Relaxed structures from a DFT study of O at the asymmetric 70° grain boundary (10 -6 -4 1)/(8 -6 -2 -9) in hcp Ru

They can include metastable forms and reference structures, such as a clean host or a free molecule. Learned potentials proposed many of the starting structures, and made any amorphous part.

A form of the boundary (O8Ru236), relaxed in r2SCAN:
244
Lattice="9.7382 0 0.0019 4.1066 10.3436 0.0029 1.7298 -4.1614 32.6872" pbc="T T T"
Ru 10.285 10.181 0.035
Ru 6.538 8.141 0.283
Ru 3.916 8.478 0.261
Ru 9.917 6.447 0.519
Ru 2.8 6.109 0.564
Ru 8.797 4.076 0.82
Ru 6.175 4.411 0.786
Ru 2.437 2.375 1.049
Ru 5.057 2.037 1.093
Ru 8.426 0.346 1.31
Ru 1.315 -0.004 1.362
Ru 8.785 8.659 1.581
Ru 11.41 8.318 1.65
Ru 7.671 6.283 1.899
Ru 5.04 6.632 1.878
Ru 11.047 4.595 2.113
Ru 3.926 4.25 2.164
Ru 9.927 2.216 2.42
Ru 7.3 2.554 2.404
Ru 6.184 0.182 2.723
Ru 3.558 0.527 2.668
Ru 6.54 8.495 2.99
Ru 3.92 8.828 2.966
Ru 9.908 6.818 3.216
Ru 12.521 6.472 3.256
Ru 8.808 4.407 3.471
Ru 6.189 4.768 3.489
Ru 2.439 2.725 3.742
Ru 5.055 2.401 3.786
Ru 1.318 0.364 4.022
Ru 8.442 0.676 4
Ru 11.411 8.7 4.347
Ru 8.792 9.018 4.274
Ru 5.04 6.938 4.512
Ru 7.646 6.656 4.592
Ru 3.938 4.592 4.81
Ru 11.05 4.928 4.809
Ru 9.947 2.538 5.06
Ru 7.313 2.89 5.11
Ru 3.557 0.88 5.339
Ru 6.177 0.552 5.385
Ru 6.533 8.801 5.623
Ru 13.685 9.135 5.664
Ru 9.935 7.174 5.842
Ru 8.786 4.851 6.025
Ru 12.45 6.877 5.965
Ru 6.164 5.201 6.208
Ru 5.008 2.848 6.364
Ru 2.321 3.131 6.491
Ru 8.46 0.898 6.596
Ru 1.41 0.688 6.743
Ru 8.847 9.325 6.93
Ru 11.444 8.964 7.143
Ru 3.696 5.162 7.277
Ru 7.782 6.969 7.294
O 5.257 8.557 7.264
O 3.48 0.561 7.37
Ru 10.784 5.256 7.54
Ru 9.581 2.852 7.579
Ru 6.938 2.403 7.946
Ru 7.938 4.72 8.347
O 6.005 -0.556 8.482
Ru 4.116 2.1 8.549
O 7.731 8.565 8.522
Ru 5.119 7.004 8.633
Ru 5.456 4.399 8.802
Ru 1.886 -0.861 9.045
Ru 11.313 1.752 9.086
Ru 12.173 6.701 9.112
Ru 2.69 4.055 9.294
Ru 8.731 1.312 9.439
Ru 13.194 9.064 9.528
Ru 9.502 6.289 9.717
Ru 6.065 0.958 9.948
Ru 9.878 3.7 9.917
Ru 10.604 8.687 10.1
Ru 6.83 5.93 10.338
Ru 7.241 3.247 10.386
Ru 3.488 0.614 10.623
Ru 7.984 8.333 10.559
Ru 4.233 5.605 10.794
Ru 4.624 2.938 10.909
Ru 10.598 0.237 11.116
Ru 5.318 7.965 11.094
Ru 11.358 5.255 11.346
Ru 11.742 2.622 11.507
Ru 7.99 -0.147 11.629
Ru 12.472 7.616 11.616
Ru 8.737 4.883 11.907
Ru 9.103 2.224 11.974
Ru 5.33 -0.518 12.168
Ru 9.842 7.247 12.167
Ru 6.479 1.843 12.493
Ru 6.119 4.504 12.45
Ru 2.729 -0.892 12.696
Ru 7.23 6.873 12.737
Ru 3.864 1.482 13.043
Ru 3.498 4.127 12.993
Ru 9.849 -1.237 13.247
Ru 4.608 6.494 13.277
Ru 10.596 3.761 13.532
Ru 10.974 1.134 13.582
Ru 7.239 -1.603 13.77
Ru 11.721 6.127 13.825
Ru 8.359 0.757 14.098
Ru 7.973 3.379 14.051
Ru 8.725 8.368 14.309
Ru 9.097 5.763 14.36
Ru 5.736 0.385 14.634
Ru 5.36 3.004 14.584
Ru 6.099 8.001 14.848
Ru 6.473 5.395 14.896
Ru 2.736 2.65 15.127
Ru 3.114 0.018 15.17
Ru 3.858 5.02 15.43
Ru 13.217 7.631 15.384
Ru 10.232 -0.344 15.703
Ru 9.85 2.28 15.665
Ru 10.595 7.265 15.919
Ru 10.97 4.655 15.967
Ru 7.609 -0.709 16.241
Ru 7.231 1.903 16.194
Ru 8.343 4.28 16.498
Ru 7.965 6.891 16.451
Ru 4.605 1.527 16.725
Ru 4.98 -1.083 16.773
Ru 5.725 3.902 17.027
Ru 5.343 6.526 16.989
Ru 2.357 -1.448 17.308
Ru 11.717 1.163 17.262
Ru 12.461 6.165 17.522
Ru 12.839 3.532 17.565
Ru 9.475 -1.819 17.844
Ru 9.102 0.787 17.796
Ru 10.215 3.178 18.108
Ru 9.838 5.797 18.058
Ru 6.478 0.42 18.332
Ru 6.85 -2.186 18.383
Ru 7.601 2.803 18.641
Ru 7.215 5.426 18.594
Ru 3.853 0.055 18.867
Ru 8.335 7.785 18.922
Ru 4.6 5.048 19.11
Ru 4.978 2.421 19.16
Ru 10.966 -0.311 19.415
Ru 5.725 7.419 19.445
Ru 11.711 4.7 19.649
Ru 12.076 2.055 19.7
Ru 8.344 -0.691 19.955
Ru 12.845 7.074 19.996
Ru 9.456 1.678 20.242
Ru 9.096 4.339 20.199
Ru 5.733 -1.065 20.525
Ru 10.245 6.7 20.524
Ru 6.472 3.958 20.718
Ru 6.837 1.299 20.785
Ru 3.102 -1.434 21.076
Ru 7.585 6.329 21.064
Ru 3.833 3.56 21.185
Ru 4.217 0.927 21.346
Ru 10.257 -1.782 21.598
Ru 4.977 5.945 21.576
Ru 10.95 3.244 21.783
Ru 11.341 0.577 21.898
Ru 7.59 -2.151 22.133
Ru 12.087 5.568 22.069
Ru 8.333 2.935 22.306
Ru 8.745 0.252 22.354
Ru 4.971 -2.505 22.592
Ru 9.51 5.224 22.744
Ru 5.697 2.482 22.775
Ru 6.073 -0.107 22.975
Ru 2.381 -2.882 23.164
Ru 6.844 4.87 23.253
Ru 12.885 2.127 23.398
Ru 3.402 -0.519 23.58
Ru 4.262 4.43 23.606
Ru 13.688 7.043 23.647
Ru 10.119 1.784 23.89
Ru 10.456 -0.822 24.059
Ru 11.458 4.082 24.143
O 7.843 -2.383 24.17
O 9.57 6.738 24.21
Ru 7.636 1.462 24.345
Ru 8.637 3.779 24.746
Ru 5.994 3.331 25.113
Ru 4.791 0.926 25.152
O 12.095 5.621 25.322
O 10.318 -2.375 25.428
Ru 7.792 -0.787 25.398
Ru 11.879 1.021 25.415
Ru 4.131 -2.782 25.549
Ru 6.728 -3.143 25.762
Ru 14.165 5.494 25.949
Ru 7.114 5.284 26.096
Ru 13.254 3.052 26.201
Ru 10.566 3.334 26.328
Ru 9.41 0.981 26.484
Ru 3.125 -0.695 26.727
Ru 6.788 1.331 26.667
Ru 5.639 -0.992 26.85
Ru 1.89 -2.953 27.028
Ru 9.042 -2.619 27.069
Ru 9.398 5.63 27.308
Ru 12.018 5.302 27.353
Ru 8.262 3.293 27.582
Ru 5.628 3.644 27.632
Ru 4.524 1.254 27.883
Ru 11.637 1.59 27.882
Ru 7.929 -0.474 28.1
Ru 10.535 -0.756 28.18
Ru 4.164 -2.518 28.345
Ru 6.782 -2.836 28.418
Ru 7.133 5.507 28.692
Ru 14.257 5.818 28.67
Ru 10.519 3.781 28.906
Ru 13.136 3.457 28.95
Ru 9.386 1.415 29.203
Ru 6.766 1.775 29.221
Ru 3.054 -0.29 29.436
Ru 5.667 -0.636 29.476
Ru 11.655 -2.646 29.726
Ru 9.034 -2.313 29.702
Ru 12.016 5.655 30.024
Ru 9.391 6.001 29.969
Ru 8.274 3.628 30.288
Ru 5.647 3.967 30.272
Ru 11.649 1.932 30.528
Ru 4.527 1.587 30.579
Ru 10.535 -0.45 30.814
Ru 7.903 -0.1 30.793
Ru 4.164 -2.136 31.042
Ru 6.79 -2.477 31.111
Ru 14.26 6.186 31.331
Ru 7.148 5.836 31.382
Ru 13.138 3.807 31.643
Ru 10.518 4.145 31.599
Ru 9.399 1.772 31.906
Ru 6.778 2.106 31.872
Ru 12.774 0.073 32.128
Ru 5.657 -0.264 32.173
Ru 11.659 -2.295 32.431
Ru 9.037 -1.958 32.409
Ru 5.29 -3.999 32.657

The boundary with its guests taken out again (Ru236), relaxed in r2SCAN:
236
Lattice="9.7382 0 0.0061 4.1066 10.3436 -0.0067 1.9583 -4.3898 32.1955" pbc="T T T"
Ru 10.279 10.175 0.027
Ru 6.543 8.141 0.314
Ru 3.915 8.476 0.261
Ru 9.91 6.452 0.533
Ru 2.801 6.114 0.563
Ru 8.797 4.071 0.804
Ru 6.177 4.412 0.781
Ru 2.443 2.378 1.033
Ru 5.058 2.036 1.072
Ru 8.418 0.342 1.301
Ru 1.314 0.002 1.353
Ru 8.783 8.674 1.622
Ru 11.405 8.321 1.66
Ru 7.664 6.288 1.917
Ru 5.037 6.629 1.886
Ru 3.936 4.25 2.137
Ru 11.057 4.593 2.098
Ru 9.939 2.2 2.396
Ru 7.3 2.538 2.386
Ru 6.165 0.187 2.735
Ru 3.549 0.526 2.68
Ru 3.919 8.841 2.943
Ru 6.529 8.507 2.97
Ru 9.916 6.814 3.226
Ru 12.515 6.494 3.253
Ru 8.814 4.401 3.432
Ru 6.197 4.752 3.464
Ru 2.441 2.722 3.726
Ru 5.051 2.388 3.758
Ru 1.334 0.348 4.032
Ru 8.432 0.659 3.973
Ru 11.349 8.697 4.334
Ru 8.755 9.024 4.304
Ru 7.65 6.676 4.544
Ru 5.064 6.987 4.55
Ru 3.956 4.625 4.735
Ru 11.054 4.96 4.784
Ru 9.95 2.573 4.981
Ru 7.327 2.852 5.057
Ru 3.535 0.852 5.437
Ru 6.125 0.522 5.522
Ru 13.732 9.06 5.589
Ru 8.798 4.862 5.942
Ru 6.67 8.754 5.925
Ru 12.377 6.93 6.001
Ru 9.818 7.262 5.977
Ru 5.034 2.916 6.247
Ru 6.183 5.315 6.211
Ru 8.504 0.805 6.508
Ru 2.345 3.027 6.453
Ru 1.307 0.525 6.711
Ru 3.715 5.126 7.144
Ru 11.468 8.98 7.24
Ru 9.624 2.785 7.436
Ru 10.818 5.16 7.442
Ru 4.866 -0.768 7.731
Ru 6.95 2.253 7.781
Ru 7.778 7.206 7.762
Ru 8.034 4.643 8.183
Ru 4.252 1.848 8.253
Ru 5.182 6.896 8.353
Ru 2.17 -1.081 8.548
Ru 5.531 4.249 8.583
Ru 1.709 1.626 8.849
Ru 12.241 6.607 8.942
Ru 2.803 3.911 9.094
Ru 13.348 8.956 9.189
Ru 8.841 1.21 9.254
Ru 9.605 6.21 9.513
Ru 6.182 0.803 9.71
Ru 10.007 3.596 9.731
Ru 10.721 8.607 9.703
Ru 6.928 5.862 10.074
Ru 7.341 3.143 10.183
Ru 3.613 0.392 10.29
Ru 8.101 8.188 10.257
Ru 4.351 5.495 10.545
Ru 4.718 2.786 10.661
Ru 10.73 0.091 10.822
Ru 5.471 7.875 10.813
Ru 11.504 5.125 11.146
Ru 11.867 2.454 11.268
Ru 8.094 -0.291 11.351
Ru 12.594 7.501 11.375
Ru 9.226 2.086 11.746
Ru 8.842 4.748 11.68
Ru 5.467 -0.659 11.9
Ru 9.975 7.111 11.941
Ru 6.596 1.704 12.243
Ru 6.223 4.36 12.213
Ru 2.855 -1.01 12.432
Ru 7.347 6.751 12.477
Ru 3.616 3.99 12.737
Ru 3.991 1.349 12.784
Ru 9.974 -1.369 12.979
Ru 4.722 6.375 13.011
Ru 11.095 0.987 13.32
Ru 10.715 3.626 13.283
Ru 7.363 -1.736 13.514
Ru 11.845 6.002 13.575
Ru 8.476 0.621 13.849
Ru 8.091 3.245 13.802
Ru 9.219 5.64 14.106
Ru 8.845 8.241 14.057
Ru 5.479 2.875 14.337
Ru 5.858 0.251 14.38
Ru 6.597 5.265 14.639
Ru 6.22 7.873 14.59
Ru 3.232 -0.119 14.912
Ru 2.859 2.513 14.873
Ru 13.341 7.503 15.13
Ru 3.98 4.893 15.174
Ru 9.972 2.144 15.411
Ru 10.35 -0.476 15.452
Ru 11.095 4.525 15.715
Ru 10.716 7.138 15.668
Ru 7.353 1.77 15.945
Ru 7.729 -0.845 15.99
Ru 8.471 4.154 16.245
Ru 8.094 6.769 16.2
Ru 5.107 -1.214 16.522
Ru 4.728 1.4 16.476
Ru 5.473 6.401 16.738
Ru 5.852 3.781 16.779
Ru 11.843 1.032 17.016
Ru 2.482 -1.579 17.06
Ru 12.964 3.412 17.317
Ru 12.592 6.044 17.278
Ru 9.603 -1.949 17.6
Ru 9.226 0.66 17.551
Ru 9.965 5.674 17.811
Ru 10.344 3.049 17.853
Ru 6.978 -2.316 18.134
Ru 6.604 0.285 18.084
Ru 7.347 5.304 18.341
Ru 7.732 2.679 18.389
Ru 3.978 -0.077 18.615
Ru 8.46 7.66 18.677
Ru 5.108 2.299 18.907
Ru 4.728 4.937 18.87
Ru 11.101 -0.45 19.179
Ru 5.849 7.294 19.211
Ru 11.833 4.576 19.407
Ru 12.208 1.934 19.453
Ru 8.476 -0.827 19.714
Ru 12.968 6.935 19.758
Ru 9.228 4.221 19.947
Ru 9.6 1.564 19.977
Ru 5.848 -1.186 20.249
Ru 10.356 6.584 20.29
Ru 6.597 3.839 20.444
Ru 6.982 1.176 20.51
Ru 3.229 -1.577 20.815
Ru 7.729 6.216 20.839
Ru 3.956 3.47 20.922
Ru 4.319 0.8 21.044
Ru 10.352 -1.95 21.377
Ru 5.093 5.833 21.368
Ru 11.105 3.139 21.529
Ru 11.472 0.43 21.645
Ru 7.722 -2.263 21.934
Ru 12.21 5.533 21.9
Ru 8.483 2.782 22.008
Ru 8.895 0.063 22.116
Ru 5.102 -2.682 22.487
Ru 5.816 2.329 22.459
Ru 9.641 5.122 22.48
Ru 6.218 -0.286 22.677
Ru 6.983 4.715 22.936
Ru 2.475 -3.032 23.001
Ru 13.021 2.014 23.096
Ru 3.582 -0.682 23.249
Ru 14.114 4.298 23.341
Ru 10.292 1.676 23.607
Ru 13.653 7.006 23.642
Ru 10.641 -0.971 23.838
Ru 11.572 4.077 23.937
Ru 7.789 1.282 24.007
Ru 8.045 -1.281 24.428
Ru 8.873 3.672 24.409
Ru 10.958 6.693 24.459
Ru 5.005 0.765 24.748
Ru 6.199 3.139 24.755
Ru 4.355 -3.055 24.951
Ru 12.108 0.799 25.047
Ru 14.517 5.4 25.48
Ru 13.478 2.897 25.737
Ru 7.32 5.12 25.683
Ru 10.79 3.009 25.944
Ru 9.64 0.61 25.98
Ru 6.005 -1.337 26.213
Ru 3.446 -1.005 26.19
Ru 7.025 1.063 26.248
Ru 9.153 -2.829 26.265
Ru 2.092 -3.136 26.601
Ru 9.699 5.403 26.668
Ru 12.289 5.073 26.753
Ru 8.496 3.073 27.133
Ru 5.873 3.352 27.209
Ru 4.769 0.965 27.406
Ru 11.868 1.3 27.456
Ru 10.759 -1.063 27.641
Ru 8.174 -0.751 27.646
Ru 7.068 -3.099 27.886
Ru 4.475 -2.772 27.856
Ru 7.391 5.265 28.217
Ru 14.49 5.577 28.158
Ru 10.772 3.537 28.433
Ru 13.382 3.203 28.465
Ru 9.626 1.172 28.726
Ru 7.009 1.524 28.759
Ru 3.308 -0.569 28.937
Ru 5.908 -0.89 28.965
Ru 11.905 -2.916 29.247
Ru 9.294 -2.582 29.221
Ru 12.274 5.398 29.51
Ru 9.658 5.737 29.455
Ru 8.524 3.387 29.804
Ru 5.884 3.725 29.795
Ru 4.767 1.332 30.092
Ru 11.887 1.675 30.053
Ru 10.786 -0.704 30.304
Ru 8.159 -0.363 30.274
Ru 4.418 -2.396 30.53
Ru 7.04 -2.749 30.568
Ru 14.509 5.922 30.837
Ru 7.405 5.583 30.89
Ru 10.765 3.888 31.119
Ru 13.38 3.547 31.158
Ru 9.647 1.512 31.409
Ru 7.027 1.854 31.386
Ru 13.022 -0.19 31.627
Ru 5.913 -0.528 31.657
Ru 11.908 -2.551 31.929
Ru 9.28 -2.216 31.876
Ru 5.544 -4.251 32.163
